Relaxed point defects in GeCdIn3N5 (P2221)

Each is one defect in a periodic cell, named by the atoms that it adds and removes. Nearby atoms may have rearranged, and its site needn't be the most stable one. Unless it was free, the lattice is the bulk crystal's, which may come from another functional.

Ge in place of one N atom (Cd16Ge17In48N79, charge +5), loosely relaxed in r2SCAN:
160
Lattice="0 0 -10.0191 9.8333 0 -5.0096 0 -23.648 0" pbc="T T T"
Ge 9.72 -22.689 -13.773
In 7.394 -15.551 -13.777
In 9.828 -13.012 -13.771
In 7.376 -10.524 -13.769
In 9.831 -8.075 -13.771
Cd 9.805 -3.242 -13.769
Ge 7.398 -20.425 -13.739
In 9.785 -18.102 -13.733
N 6.188 -21.57 -12.869
N 8.411 -19.354 -12.578
N 6.1 -16.816 -12.501
N 8.606 -14.322 -12.528
N 6.15 -11.793 -12.509
N 8.589 -9.292 -12.507
N 6.101 -6.795 -12.525
N 8.885 -0.078 -12.512
N 8.413 -4.322 -12.401
N 6.151 -2.17 -12.192
Cd 4.902 -20.497 -11.477
In 4.926 -15.412 -11.355
Cd 7.358 -22.694 -11.275
Cd 9.818 -20.486 -11.256
In 7.359 -18.008 -11.291
In 9.828 -15.516 -11.281
In 2.451 -12.993 -11.263
In 7.39 -13.013 -11.276
In 4.919 -10.524 -11.26
In 2.456 -8.025 -11.264
In 7.369 -8.02 -11.264
In 4.903 -5.537 -11.264
In 9.823 -5.539 -11.266
Ge 7.36 -3.289 -11.259
Ge 4.894 -1.179 -11.26
Ge 9.804 -1.154 -11.259
N 8.551 -2.162 -10.325
N 3.624 -2.147 -10.318
N 3.655 -16.733 -10.109
N 1.381 -4.311 -10.125
N 6.304 -4.325 -10.121
N 8.631 -16.863 -10.034
N 1.231 -14.286 -10.015
N 6.171 -14.33 -10.009
N 3.702 -11.806 -10.009
N 8.618 -11.804 -10.019
N 1.246 -9.298 -10.016
N 6.159 -9.297 -10.017
N 3.713 -6.796 -10
N 8.632 -6.796 -10
N 0.868 -0.001 -10.026
N 5.798 -0.045 -10.033
N 1.368 -19.311 -9.919
N 6.169 -19.377 -9.795
N 8.549 -21.554 -9.713
N 3.767 -21.348 -9.545
Ge 2.07 -20.707 -9.056
In 5.111 -17.442 -8.873
Ge 9.82 -22.608 -8.776
Ge 7.481 -20.411 -8.773
In 2.417 -15.496 -8.761
In 7.522 -15.435 -8.779
In 4.927 -13.031 -8.765
In 2.461 -10.54 -8.761
In 7.379 -10.54 -8.767
In 4.913 -8.073 -8.763
In 9.828 -8.076 -8.763
In 2.444 -5.599 -8.764
In 7.367 -5.603 -8.757
Cd 4.901 -3.253 -8.757
Cd 9.827 -3.254 -8.757
Cd 2.396 -1.169 -8.762
Cd 7.393 -1.163 -8.755
Ge 4.909 -22.79 -8.746
Ge 4.755 -20.01 -8.536
N 6.013 -21.388 -7.917
N 1.178 -21.634 -7.817
N 8.419 -19.306 -7.639
N 8.92 -23.637 -7.504
N 1.234 -16.876 -7.523
N 3.685 -14.324 -7.521
N 8.673 -14.251 -7.491
N 1.225 -11.803 -7.508
N 6.149 -11.812 -7.513
N 3.673 -9.297 -7.505
N 8.586 -9.298 -7.504
N 1.186 -6.797 -7.518
N 6.102 -6.799 -7.515
N 3.983 -0.054 -7.487
N 6.273 -16.653 -7.409
N 3.497 -4.32 -7.391
N 8.419 -4.315 -7.389
N 1.24 -2.153 -7.176
N 6.167 -2.141 -7.192
Cd 9.743 -20.534 -6.309
In 2.458 -13.02 -6.266
In 7.401 -12.996 -6.253
In 0.003 -10.522 -6.262
In 4.92 -10.527 -6.271
In 2.457 -8.02 -6.261
In 7.369 -8.026 -6.258
In 4.908 -5.537 -6.258
In 9.822 -5.54 -6.254
Ge 2.438 -3.286 -6.254
Ge 7.363 -3.275 -6.257
Ge 9.807 -1.138 -6.268
Cd 7.401 -22.761 -6.191
Cd 2.432 -22.715 -6.232
In 7.411 -18.017 -6.232
In 4.942 -15.413 -6.206
Ge 4.896 -1.171 -6.248
In 2.388 -17.882 -6.108
Cd 5.102 -20.659 -5.905
N 3.638 -2.161 -5.316
N 8.547 -2.125 -5.326
N 1.392 -4.326 -5.113
N 6.312 -4.315 -5.118
N 3.775 -16.793 -5.007
N 8.67 -16.828 -4.998
N 1.24 -14.333 -5.019
N 6.196 -14.268 -4.962
N 3.688 -11.795 -5.024
N 8.617 -11.78 -4.997
N 1.241 -9.292 -5.015
N 6.153 -9.3 -5.014
N 3.718 -6.797 -4.992
N 8.632 -6.801 -4.993
N 0.849 -0.023 -5.014
N 5.764 -0.005 -5.035
N 1.424 -19.353 -4.942
N 6.384 -19.289 -4.836
N 3.61 -21.584 -4.655
N 8.567 -21.523 -4.683
Ge 2.437 -20.42 -3.764
In 0.01 -18.093 -3.756
In 0.048 -12.991 -3.767
In 4.925 -12.98 -3.762
In 2.471 -10.519 -3.762
In 4.916 -8.074 -3.754
In 7.366 -5.605 -3.753
Cd 2.431 -1.152 -3.783
Ge 4.9 -22.651 -3.729
In 4.928 -18.072 -3.745
In 2.446 -15.523 -3.733
In 2.446 -5.611 -3.748
Cd 4.892 -3.272 -3.749
Cd 7.314 -1.174 -3.749
N 1.22 -21.501 -2.84
N 3.485 -19.32 -2.656
N 1.193 -16.834 -2.503
N 3.657 -14.258 -2.542
N 1.243 -11.773 -2.502
N 3.68 -9.295 -2.489
N 1.183 -6.803 -2.503
N 4.025 -0.032 -2.467
N 3.487 -4.32 -2.375
N 1.251 -2.123 -2.181
Cd 2.353 -22.809 -1.402
In 2.461 -18.033 -1.289
In 0.019 -15.511 -1.238
In 0.004 -10.515 -1.249
Ge 2.434 -3.274 -1.243

Ge in place of one N atom (Cd16Ge17In48N79, charge -1), relaxed in r2SCAN:
160
Lattice="0 0 -10.0191 9.8333 0 -5.0096 0 -23.648 0" pbc="T T T"
Ge 7.376 -20.437 -13.774
In 7.383 -15.644 -13.761
In 9.79 -7.994 -13.774
N 6.177 -21.536 -12.838
N 6.239 -11.81 -12.653
N 8.428 -19.368 -12.642
N 6.108 -16.881 -12.509
N 8.593 -14.351 -12.536
N 8.591 -9.264 -12.518
N 6.118 -6.752 -12.546
N 8.949 -0.002 -12.524
N 8.427 -4.273 -12.412
N 6.174 -2.114 -12.206
In 5.102 -10.392 -11.461
Cd 7.376 -22.619 -11.271
Cd 4.921 -20.496 -11.266
Cd 9.831 -20.497 -11.277
In 2.463 -18.084 -11.27
In 7.377 -18.096 -11.276
In 4.911 -15.569 -11.279
In 9.828 -15.59 -11.292
In 7.336 -13.083 -11.298
In 2.472 -8.038 -11.275
In 7.426 -7.936 -11.278
In 4.913 -5.5 -11.269
Ge 2.459 -3.216 -11.265
Ge 7.37 -3.217 -11.271
Ge 4.915 -1.077 -11.272
In 9.748 -10.534 -11.197
N 3.654 -2.108 -10.334
N 8.57 -2.116 -10.337
N 1.406 -4.288 -10.134
N 6.319 -4.29 -10.139
N 3.726 -16.862 -10.031
N 8.681 -16.917 -10.047
N 1.174 -14.435 -10.015
N 6.24 -14.443 -10.015
Ge 3.707 -11.804 -10.017
N 8.514 -11.827 -10.01
N 1.167 -9.213 -10.02
N 6.247 -9.202 -10.033
N 3.724 -6.787 -10.011
N 8.682 -6.729 -9.995
N 0.886 -0.001 -10.02
N 5.801 0 -10.021
N 1.409 -19.359 -9.906
N 6.323 -19.358 -9.901
N 3.656 -21.538 -9.707
N 8.574 -21.532 -9.703
Ge 0.001 -22.572 -8.768
Ge 4.916 -22.572 -8.769
Ge 2.46 -20.433 -8.776
Ge 7.373 -20.432 -8.769
In 0.002 -18.164 -8.765
In 4.915 -18.149 -8.773
In 7.427 -15.707 -8.769
In 2.467 -15.623 -8.763
In 9.76 -13.113 -8.83
In 4.904 -8.09 -8.768
In 2.462 -5.566 -8.773
In 7.372 -5.555 -8.766
Cd 0.005 -3.153 -8.772
Cd 4.919 -3.152 -8.774
Cd 9.83 -3.15 -8.763
Cd 2.458 -1.029 -8.763
Cd 7.377 -1.029 -8.77
In 0.043 -13.091 -8.747
In 7.329 -10.563 -8.743
In 9.827 -8.056 -8.746
In 5.083 -13.267 -8.599
In 2.283 -10.413 -8.578
N 1.262 -21.532 -7.837
N 6.174 -21.532 -7.835
N 3.515 -19.366 -7.646
N 8.428 -19.373 -7.631
N 4.032 -23.644 -7.512
N 1.196 -16.88 -7.513
N 6.12 -16.893 -7.5
N 8.591 -14.383 -7.524
N 8.591 -9.3 -7.507
N 6.102 -6.772 -7.538
N 1.182 -6.746 -7.514
N 8.949 0.001 -7.515
N 3.677 -14.432 -7.427
N 1.127 -11.814 -7.389
N 6.215 -11.841 -7.41
N 3.663 -9.212 -7.407
N 3.507 -4.276 -7.415
N 8.426 -4.282 -7.401
N 1.26 -2.115 -7.198
N 6.178 -2.11 -7.204
Cd 2.457 -22.613 -6.262
Cd 7.376 -22.612 -6.264
Cd 4.909 -20.494 -6.266
In 2.457 -18.106 -6.28
In 7.365 -18.124 -6.257
In 9.793 -15.648 -6.268
In 2.457 -13.078 -6.256
In 4.912 -10.559 -6.26
In 7.382 -8.002 -6.285
In 4.919 -5.472 -6.287
In 0.011 -5.447 -6.256
Ge 2.464 -3.213 -6.265
Ge 7.374 -3.212 -6.267
Ge -0.001 -1.08 -6.263
Ge 4.92 -1.075 -6.265
In 4.944 -15.636 -6.204
In 7.451 -13.104 -6.202
In 2.43 -7.955 -6.202
N 3.659 -2.11 -5.331
N 8.573 -2.114 -5.329
N 1.416 -4.266 -5.115
N 6.309 -4.267 -5.137
N 3.73 -16.936 -5.02
N 8.612 -16.911 -5.008
N 1.223 -14.366 -5.016
N 6.181 -14.364 -4.99
N 3.694 -11.825 -5.011
N 8.707 -11.825 -5.022
N 1.221 -9.284 -5.001
N 6.182 -9.284 -5.039
N 3.726 -6.707 -5.002
N 8.608 -6.734 -5.014
N 0.884 -0.001 -5.011
N 5.807 -0.001 -5.011
N 1.419 -19.38 -4.904
N 6.313 -19.381 -4.887
N 3.661 -21.536 -4.69
N 8.576 -21.534 -4.693
Ge 0 -22.57 -3.758
Ge 4.921 -22.574 -3.758
Ge 2.465 -20.436 -3.755
In 0.013 -18.196 -3.765
In 2.434 -15.689 -3.816
In 4.919 -13.087 -3.764
In 2.463 -10.568 -3.765
In 7.463 -10.54 -3.835
In 4.946 -8.009 -3.825
In 7.363 -5.522 -3.767
Cd 4.907 -3.153 -3.755
Cd 2.456 -1.034 -3.759
Cd 7.375 -1.036 -3.757
In 4.922 -18.178 -3.738
In 2.453 -5.542 -3.737
N 1.259 -21.533 -2.823
N 3.507 -19.371 -2.609
N 3.672 -14.432 -2.608
N 1.151 -11.839 -2.614
N 3.686 -9.214 -2.602
N 1.185 -16.898 -2.506
N 1.199 -6.773 -2.502
N 4.031 -0.003 -2.508
N 3.516 -4.281 -2.376
N 1.262 -2.115 -2.184
In 2.305 -13.243 -1.42
Cd 2.458 -22.619 -1.257
Cd 0.005 -20.493 -1.25
In 0.049 -10.555 -1.28
In 0.001 -5.485 -1.258
Ge 0.001 -1.077 -1.252

Ge in place of one N atom (Cd16Ge17In48N79, charge +2, atomic moments summing to 0.7 μB), loosely relaxed in r2SCAN:
160
Lattice="0 0 -10.0191 9.8333 0 -5.0096 0 -23.648 0" pbc="T T T"
Ge 9.729 -22.672 -13.79
In 7.435 -15.566 -13.798
In 7.393 -10.545 -13.781
In 9.83 -8.076 -13.78
Cd 9.797 -3.196 -13.769
Ge 7.425 -20.42 -13.701
N 6.152 -21.524 -12.826
N 8.517 -19.359 -12.618
N 6.164 -16.793 -12.528
N 8.664 -14.336 -12.535
N 6.173 -11.805 -12.522
N 8.594 -9.295 -12.512
N 6.096 -6.793 -12.526
N 8.852 -0.064 -12.519
N 8.408 -4.323 -12.402
N 6.143 -2.166 -12.184
In 7.487 -17.989 -11.352
Cd 7.332 -22.649 -11.259
Cd 4.892 -20.461 -11.268
In 2.489 -18.066 -11.269
In 4.973 -15.463 -11.331
In 2.481 -13.035 -11.269
In 7.435 -13.039 -11.296
In 4.937 -10.547 -11.27
In 7.372 -8.019 -11.273
In 4.893 -5.517 -11.273
In 9.821 -5.525 -11.272
Ge 7.353 -3.274 -11.262
Ge 9.772 -1.116 -11.26
Cd 9.82 -20.54 -11.235
Ge 4.889 -1.155 -11.234
N 3.613 -2.157 -10.308
N 8.536 -2.159 -10.318
N 3.753 -16.766 -10.105
N 8.719 -16.812 -10.052
N 1.366 -4.31 -10.129
N 6.294 -4.324 -10.124
N 1.392 -19.378 -9.951
N 6.373 -19.25 -10.046
N 1.284 -14.322 -10.005
N 6.213 -14.299 -10.029
N 3.72 -11.811 -10.014
N 8.644 -11.802 -10.025
N 1.251 -9.298 -10.022
N 6.168 -9.3 -10.022
N 3.71 -6.791 -10.004
N 8.633 -6.797 -10.004
N 0.806 -0.065 -10.03
N 5.775 -0.024 -9.998
N 3.54 -21.68 -9.893
N 8.445 -21.525 -9.65
Ge 2.289 -20.656 -8.927
In 5.219 -17.759 -8.946
Ge 4.775 -22.628 -8.839
Ge 9.747 -22.568 -8.762
Ge 7.303 -20.304 -8.815
In 0.053 -18.146 -8.773
In 2.514 -15.575 -8.776
In 7.53 -15.472 -8.803
In 4.958 -13.054 -8.774
In 0.039 -13.048 -8.777
In 2.476 -10.551 -8.774
In 7.395 -10.554 -8.777
In 4.913 -8.076 -8.775
In 9.832 -8.078 -8.768
In 2.434 -5.584 -8.769
In 7.355 -5.599 -8.766
Cd 4.883 -3.225 -8.754
Cd 9.801 -3.226 -8.765
Cd 2.388 -1.095 -8.766
Cd 7.33 -1.114 -8.768
N 1.147 -21.64 -7.856
N 5.762 -21.186 -7.937
Ge 4.155 -19.745 -7.773
N 8.369 -19.301 -7.649
N 1.319 -16.915 -7.513
N 6.289 -16.658 -7.496
N 3.716 -14.316 -7.526
N 8.701 -14.261 -7.508
N 1.249 -11.803 -7.515
N 6.171 -11.809 -7.515
N 3.681 -9.3 -7.508
N 8.594 -9.301 -7.504
N 1.183 -6.801 -7.521
N 6.092 -6.802 -7.517
N 3.972 -0.006 -7.519
N 8.872 -0.009 -7.509
N 3.477 -4.317 -7.386
N 8.39 -4.321 -7.392
N 1.217 -2.134 -7.175
N 6.131 -2.14 -7.189
Cd 2.407 -22.642 -6.259
Cd 9.742 -20.479 -6.276
In 0.097 -15.546 -6.291
In 4.977 -15.489 -6.257
In 2.498 -13.034 -6.277
In 7.425 -13.03 -6.27
In 0.02 -10.533 -6.273
In 4.938 -10.537 -6.276
In 2.458 -8.025 -6.267
In 7.371 -8.025 -6.265
In 4.888 -5.528 -6.261
In 9.809 -5.522 -6.262
Ge 2.425 -3.251 -6.256
Ge 7.322 -3.27 -6.261
Ge 4.867 -1.103 -6.276
Ge 9.762 -1.145 -6.268
Cd 7.371 -22.684 -6.249
In 7.395 -18.005 -6.245
In 2.5 -18.014 -6.12
Cd 5.194 -20.772 -5.713
N 8.508 -2.158 -5.324
N 3.62 -2.123 -5.327
N 1.384 -4.318 -5.118
N 6.279 -4.322 -5.114
N 0.797 -23.629 -5.013
N 5.755 -23.613 -5.041
N 3.799 -16.792 -4.988
N 8.709 -16.839 -5.004
N 1.293 -14.315 -5.018
N 6.213 -14.287 -4.994
N 3.717 -11.794 -5.019
N 8.641 -11.797 -5.003
N 1.251 -9.298 -5.014
N 6.165 -9.3 -5.014
N 3.71 -6.801 -4.991
N 8.626 -6.798 -4.995
N 1.411 -19.378 -4.902
N 6.429 -19.266 -4.788
N 8.529 -21.542 -4.694
N 3.566 -21.653 -4.578
In 0.005 -18.118 -3.753
In 0.073 -13.018 -3.775
In 4.949 -13.028 -3.773
In 2.486 -10.536 -3.763
In 4.919 -8.075 -3.757
In 2.44 -5.592 -3.753
In 7.356 -5.589 -3.756
Cd 4.869 -3.202 -3.756
Cd 2.38 -1.082 -3.795
Cd 7.298 -1.118 -3.76
Ge 4.893 -22.659 -3.659
Ge 2.428 -20.438 -3.713
In 4.95 -18.088 -3.708
In 2.477 -15.566 -3.739
N 1.169 -21.508 -2.819
N 3.511 -19.334 -2.644
N 1.222 -16.853 -2.502
N 3.695 -14.282 -2.535
N 1.266 -11.784 -2.5
N 3.691 -9.298 -2.487
N 1.179 -6.798 -2.506
N 4.006 -0.115 -2.49
N 3.477 -4.31 -2.381
N 1.216 -2.136 -2.191
Cd 2.328 -22.778 -1.379
In 0.018 -10.535 -1.258
In 2.458 -8.023 -1.253
In 0.051 -15.538 -1.249
Ge 2.418 -3.253 -1.247

Ge in place of one N atom (Cd16Ge17In48N79, charge +4, atomic moments summing to 0.7 μB), loosely relaxed in r2SCAN:
160
Lattice="0 0 -10.0191 9.8333 0 -5.0096 0 -23.648 0" pbc="T T T"
Ge 9.743 -22.668 -13.776
In 9.78 -18.082 -13.766
In 9.827 -13.026 -13.781
In 9.829 -8.076 -13.774
Cd 9.804 -3.232 -13.765
Ge 7.401 -20.423 -13.746
N 6.186 -21.563 -12.871
N 8.421 -19.345 -12.601
N 6.094 -16.825 -12.518
N 8.606 -14.329 -12.535
N 6.145 -11.801 -12.52
N 8.585 -9.295 -12.513
N 6.098 -6.797 -12.526
N 8.892 -0.077 -12.517
N 8.405 -4.317 -12.397
N 6.143 -2.151 -12.185
Cd 4.886 -20.512 -11.467
In 4.921 -15.432 -11.363
Cd 7.358 -22.691 -11.28
In 7.367 -18.02 -11.305
In 7.391 -13.023 -11.287
In 4.918 -10.532 -11.267
In 2.453 -8.025 -11.266
In 7.368 -8.023 -11.266
In 4.901 -5.534 -11.263
In 9.818 -5.531 -11.265
Ge 2.433 -3.269 -11.257
Ge 7.35 -3.276 -11.256
Ge 4.884 -1.153 -11.251
Ge 9.803 -1.147 -11.256
Cd 9.794 -20.503 -11.247
N 8.542 -2.155 -10.321
N 3.623 -2.143 -10.312
N 3.664 -16.741 -10.11
N 1.381 -4.313 -10.12
N 6.298 -4.322 -10.12
N 8.634 -16.859 -10.043
N 1.235 -14.292 -10.024
N 6.168 -14.331 -10.024
N 3.699 -11.815 -10.023
N 8.617 -11.807 -10.028
N 1.241 -9.301 -10.021
N 6.157 -9.301 -10.02
N 3.711 -6.797 -9.999
N 8.629 -6.797 -10.001
N 0.873 -0.006 -10.022
N 5.781 -0.02 -10.02
N 6.266 -19.415 -9.859
N 1.336 -19.321 -9.913
N 8.569 -21.595 -9.699
N 3.748 -21.3 -9.484
In 5.106 -17.478 -8.865
Ge 7.531 -20.422 -8.774
In 2.415 -15.513 -8.763
In 7.521 -15.443 -8.796
In 4.925 -13.042 -8.774
In 2.46 -10.549 -8.771
In 7.379 -10.548 -8.772
In 4.912 -8.075 -8.765
In 9.826 -8.077 -8.765
In 2.444 -5.595 -8.759
In 7.364 -5.598 -8.757
Cd 4.897 -3.239 -8.753
Cd 9.822 -3.235 -8.756
Cd 2.396 -1.148 -8.753
Cd 7.38 -1.136 -8.752
Ge 4.886 -22.749 -8.735
Ge 2.152 -20.432 -8.702
Ge 4.841 -19.993 -8.57
N 6.05 -21.387 -7.898
N 1.146 -21.639 -7.79
N 8.452 -19.314 -7.634
N 1.223 -16.868 -7.529
N 3.687 -14.327 -7.529
N 8.671 -14.25 -7.507
N 1.224 -11.808 -7.518
N 6.145 -11.815 -7.521
N 3.668 -9.301 -7.511
N 8.584 -9.301 -7.507
N 1.18 -6.797 -7.517
N 6.099 -6.799 -7.515
N 3.981 -0.044 -7.476
N 8.919 -0.001 -7.492
N 6.283 -16.651 -7.428
N 3.494 -4.317 -7.384
N 8.414 -4.314 -7.388
N 1.236 -2.156 -7.173
N 6.162 -2.138 -7.187
Cd 9.793 -20.531 -6.27
In 2.418 -18.054 -6.251
In 7.414 -18.028 -6.251
In 0.01 -15.534 -6.28
In 2.461 -13.029 -6.275
In 7.392 -13.013 -6.263
In 0.002 -10.528 -6.27
In 4.919 -10.531 -6.277
In 2.454 -8.022 -6.264
In 7.369 -8.026 -6.26
In 4.906 -5.531 -6.255
In 9.82 -5.532 -6.255
Ge 7.362 -3.266 -6.254
Ge 9.815 -1.132 -6.257
Cd 2.411 -22.699 -6.232
Cd 7.39 -22.732 -6.201
In 4.925 -15.454 -6.216
Ge 2.436 -3.277 -6.246
Ge 4.891 -1.16 -6.241
Cd 5.071 -20.628 -5.915
N 3.634 -2.154 -5.306
N 8.55 -2.13 -5.32
N 3.735 -16.863 -5.078
N 1.387 -4.325 -5.11
N 6.309 -4.312 -5.115
N 8.651 -16.811 -5.021
N 1.245 -14.333 -5.027
N 6.176 -14.282 -4.979
N 3.686 -11.795 -5.03
N 8.611 -11.791 -5.007
N 1.237 -9.295 -5.019
N 6.151 -9.302 -5.018
N 3.714 -6.798 -4.993
N 8.629 -6.799 -4.994
N 0.86 -0.05 -4.995
N 5.764 -0.007 -5.024
N 1.4 -19.365 -4.92
N 6.383 -19.287 -4.844
N 3.606 -21.579 -4.656
N 8.559 -21.531 -4.688
Ge 2.424 -20.425 -3.756
In 0.026 -18.09 -3.768
In 4.907 -18.08 -3.762
In 2.451 -15.575 -3.78
In 7.384 -15.556 -3.767
In 0.053 -13.001 -3.779
In 4.917 -12.997 -3.773
In 2.47 -10.523 -3.767
In 7.373 -10.533 -3.757
In 4.914 -8.075 -3.756
In 7.363 -5.6 -3.751
Ge 0.007 -22.629 -3.746
Ge 4.896 -22.641 -3.727
In 2.444 -5.605 -3.747
Cd 4.893 -3.254 -3.742
Cd 7.322 -1.152 -3.748
Cd 2.445 -1.125 -3.747
N 1.234 -21.522 -2.821
N 3.478 -19.323 -2.649
N 3.651 -14.288 -2.569
N 1.203 -16.835 -2.503
N 1.244 -11.778 -2.509
N 3.678 -9.296 -2.491
N 1.18 -6.802 -2.504
N 4.008 -23.645 -2.444
N 3.487 -4.319 -2.372
N 1.246 -2.135 -2.177
Cd 2.39 -22.701 -1.289
In 2.441 -18.056 -1.263
In 0.02 -15.515 -1.255
In 2.456 -13.016 -1.264
In 0.002 -10.527 -1.255

Ge in place of one Cd atom (Cd15Ge17In48N80, charge +2), loosely relaxed in r2SCAN:
160
Lattice="0 0 -10.0191 9.8333 0 -5.0096 0 -23.648 0" pbc="T T T"
N 6.168 -21.523 -12.847
N 8.425 -19.345 -12.639
N 8.604 -4.161 -12.632
N 8.928 -23.624 -12.547
N 6.108 -16.846 -12.515
N 8.59 -14.322 -12.534
N 6.137 -11.805 -12.522
N 8.586 -9.294 -12.508
N 6.128 -6.751 -12.525
N 6.155 -2.133 -12.251
Cd 2.478 -22.563 -11.279
Cd 7.357 -22.566 -11.267
Cd 9.824 -20.46 -11.258
Cd 4.916 -20.445 -11.272
In 7.375 -18.061 -11.271
In 4.917 -15.557 -11.271
In 9.832 -15.556 -11.276
In 2.459 -13.067 -11.27
In 7.374 -13.067 -11.272
In 4.915 -10.554 -11.269
In 7.377 -8.025 -11.265
In 4.917 -5.489 -11.27
Ge 7.402 -3.181 -11.344
Ge 4.917 -1.081 -11.272
Ge 9.79 -1.065 -11.322
Ge 2.432 -3.183 -11.198
N 8.584 -2.131 -10.374
N 3.679 -2.134 -10.293
N 6.411 -4.301 -10.22
N 0.907 -23.62 -10
N 3.725 -16.845 -10.028
N 8.639 -16.84 -10.03
N 1.243 -14.324 -10.01
N 6.158 -14.324 -10.011
N 3.695 -11.806 -10.017
N 8.606 -11.807 -10.018
N 1.247 -9.295 -10.035
N 6.153 -9.278 -10.024
N 3.706 -6.752 -10.017
N 8.652 -6.748 -10.029
N 5.81 -0.022 -10.016
N 1.408 -19.345 -9.906
N 6.332 -19.347 -9.899
N 1.23 -4.165 -9.912
N 8.577 -21.558 -9.684
N 3.664 -21.522 -9.695
Ge 4.927 -22.558 -8.771
Ge 0 -22.524 -8.767
Ge 2.464 -20.403 -8.764
Ge 7.383 -20.416 -8.763
In 0 -18.133 -8.767
In 4.922 -18.127 -8.767
In 9.832 -18.12 -8.767
In 2.458 -15.61 -8.766
In 7.375 -15.604 -8.767
In -0.001 -13.072 -8.768
In 4.917 -13.077 -8.764
In 9.832 -13.078 -8.768
In 2.462 -10.565 -8.766
In 7.37 -10.565 -8.77
In 0.001 -8.103 -8.766
In 4.911 -8.061 -8.77
In 7.399 -5.549 -8.765
Ge 0.001 -3.172 -8.767
Cd 5.009 -3.159 -8.768
Cd 2.491 -0.967 -8.773
Cd 7.38 -1.038 -8.771
In 2.457 -5.596 -8.742
N 1.263 -21.513 -7.823
N 6.18 -21.527 -7.831
N 3.513 -19.335 -7.63
N 8.431 -19.342 -7.634
N 1.191 -16.846 -7.507
N 6.112 -16.843 -7.506
N 3.674 -14.326 -7.52
N 8.592 -14.324 -7.519
N 1.225 -11.803 -7.513
N 6.14 -11.804 -7.512
N 3.678 -9.283 -7.508
N 8.592 -9.286 -7.519
N 1.194 -6.804 -7.524
N 6.119 -6.758 -7.537
N 8.95 -0.062 -7.483
N 4.044 -0.01 -7.517
N 3.543 -4.293 -7.445
N 8.445 -4.273 -7.358
N 1.097 -2.245 -7.419
N 6.254 -2.117 -7.12
Cd 2.462 -22.581 -6.259
Cd 7.373 -22.581 -6.266
Cd 4.917 -20.454 -6.262
In 2.456 -18.06 -6.261
In 7.376 -18.062 -6.264
In 4.917 -15.558 -6.261
In 2.459 -13.067 -6.262
In 7.374 -13.068 -6.261
In 0.002 -10.558 -6.255
In 4.915 -10.555 -6.26
In 9.832 -10.559 -6.27
In 7.367 -8.036 -6.275
In 0.02 -5.516 -6.287
In 4.917 -5.508 -6.262
Ge 2.439 -3.261 -6.344
Ge 4.917 -1.083 -6.263
In 2.465 -8.036 -6.248
In 9.815 -5.517 -6.236
Ge 7.397 -3.263 -6.181
N 3.58 -2.116 -5.404
N 1.39 -4.271 -5.166
N 6.293 -4.294 -5.079
N 8.738 -2.245 -5.106
N 3.721 -16.842 -5.018
N 8.641 -16.847 -5.017
N 1.241 -14.325 -5.005
N 6.158 -14.325 -5.001
N 3.692 -11.805 -5.008
N 8.608 -11.802 -5.011
N 1.24 -9.285 -5.004
N 6.154 -9.283 -5.013
N 3.714 -6.757 -4.987
N 8.639 -6.804 -4.999
N 0.885 -0.06 -5.042
N 5.789 -0.009 -5.009
N 1.401 -19.34 -4.892
N 6.319 -19.336 -4.893
N 3.653 -21.527 -4.694
N 8.569 -21.513 -4.701
Ge 0 -22.606 -3.757
Ge 4.906 -22.558 -3.754
Ge 2.449 -20.415 -3.763
Ge 7.368 -20.403 -3.759
In 4.91 -18.127 -3.756
In 2.457 -15.605 -3.757
In 7.374 -15.609 -3.757
In 4.915 -13.078 -3.755
In 2.461 -10.565 -3.753
In 7.371 -10.566 -3.755
In 0 -8.061 -3.756
In 4.921 -8.06 -3.753
In 7.377 -5.596 -3.781
In 2.434 -5.547 -3.759
Cd 4.826 -3.16 -3.757
Cd 0 -3.142 -3.757
Cd 2.453 -1.039 -3.753
Cd 7.341 -0.968 -3.754
N 1.256 -21.556 -2.841
N 3.498 -19.347 -2.625
N 1.192 -16.841 -2.494
N 3.673 -14.326 -2.51
N 1.226 -11.808 -2.507
N 3.68 -9.279 -2.499
N 1.182 -6.748 -2.494
N 4.024 -0.022 -2.51
N 3.426 -4.301 -2.305
N 1.252 -2.133 -2.15
Cd 0.008 -20.461 -1.267
In 2.457 -18.059 -1.252
In 2.456 -8.026 -1.257
In -0.001 -15.557 -1.249
Ge 0.046 -1.065 -1.202
